Relaxed structures from a DFT study of the aqueous cleavage of the Si-O bond of Si(OSiH3)2(OH)-OSiH3 (a cluster model of SiO2) by F⁻ with NH4⁺; 3 further explicit waters, its parts already together

They can include metastable forms and fragments. Learned potentials proposed many of the starting structures.

The reactants' complex (1 F, 20 H, 1 N, 7 O and 4 Si atoms, singlet), relaxed in B3LYP-D4 in a continuum of water:
33
pbc="F F F"
O 1.903 0.819 0.36
Si 1.16 -0.19 -0.648
O 2.273 -1.016 -1.493
Si 3.523 -2.088 -1.504
O 0.235 0.599 -1.752
Si 0.324 1.015 -3.357
O 0.183 -1.211 0.159
Si -0.712 -2.586 -0.051
F 0.658 1.958 2.202
N -0.654 -0.156 3.096
O -2.248 1.421 -0.509
O -2.907 -0.355 1.437
O -1.234 3.365 1.12
H 1.397 1.296 1.103
H 3.577 -2.712 -2.845
H 4.792 -1.373 -1.231
H 3.305 -3.128 -0.47
H -0.834 1.891 -3.639
H 1.591 1.736 -3.621
H 0.258 -0.205 -4.194
H -1.886 -2.305 -0.908
H -1.143 -3.053 1.283
H 0.131 -3.62 -0.699
H -0.914 -0.06 4.083
H -0.115 0.7 2.779
H -0.067 -0.989 2.991
H -1.519 -0.258 2.512
H -1.894 2.17 0.034
H -1.466 1.084 -0.986
H -3.715 -0.011 1.848
H -2.701 0.281 0.701
H -0.827 4.111 0.656
H -0.476 2.872 1.543

The products' complex (1 F, 20 H, 1 N, 7 O and 4 Si atoms, singlet), relaxed in B3LYP-D4 in a continuum of water:
33
pbc="F F F"
O 0.344 0.841 0.702
Si -0.609 0.996 1.953
O -2.176 1.224 1.566
Si -3.318 1.519 0.42
O -0.534 -0.236 3.016
Si -0.867 -1.82 3.314
O -0.725 -0.021 -1.463
Si -1.171 -1.608 -1.381
F -0.193 2.29 2.836
N 1.667 0.948 -2.685
O 1.976 2.621 -0.409
O 2.174 -1.107 0.677
O 3.181 -1.28 -1.843
H -0.301 0.355 -0.614
H -2.787 2.433 -0.619
H -3.742 0.245 -0.207
H -4.48 2.15 1.089
H -0.619 -2.074 4.752
H 0.018 -2.683 2.494
H -2.283 -2.113 2.987
H -0.044 -2.508 -1.742
H -2.281 -1.826 -2.339
H -1.621 -1.945 -0.006
H 1.786 1.308 -3.636
H 0.694 0.623 -2.528
H 2.303 0.136 -2.509
H 1.864 1.691 -1.977
H 1.541 3.486 -0.439
H 1.341 2.023 0.076
H 1.715 -1.906 0.976
H 1.486 -0.385 0.711
H 2.807 -1.282 -0.923
H 2.853 -2.096 -2.25

An intermediate (1 F, 20 H, 1 N, 7 O and 4 Si atoms, singlet), relaxed in B3LYP-D4 in a continuum of water:
33
pbc="F F F"
O 1.464 1.16 0.278
Si 0.047 0.481 0.883
O -0.503 -0.987 0.267
Si -1.796 -1.365 -0.69
O -0.777 1.178 2.156
Si -0.716 1.066 3.794
O -0.944 1.387 -0.277
Si -2.097 2.52 0.014
F 1.04 -0.408 1.98
N 1.673 -2.803 0.482
O 3.084 -0.809 -0.875
O 0.056 1.394 -2.832
O 1.531 -0.891 -3.16
H 1.311 1.819 -0.414
H -1.908 -2.845 -0.65
H -3.05 -0.775 -0.165
H -1.6 -0.948 -2.096
H -0.995 -0.316 4.257
H 0.601 1.5 4.323
H -1.765 1.968 4.327
H -2.582 2.979 -1.314
H -1.563 3.7 0.74
H -3.259 1.981 0.763
H 2.027 -3.026 1.417
H 2.335 -2.15 -0.012
H 1.558 -3.667 -0.056
H 0.767 -2.298 0.558
H 2.593 -0.867 -1.73
H 2.638 -0.062 -0.415
H -0.684 1.434 -3.456
H -0.364 1.38 -1.937
H 0.919 -1.64 -3.103
H 0.96 -0.088 -3.055
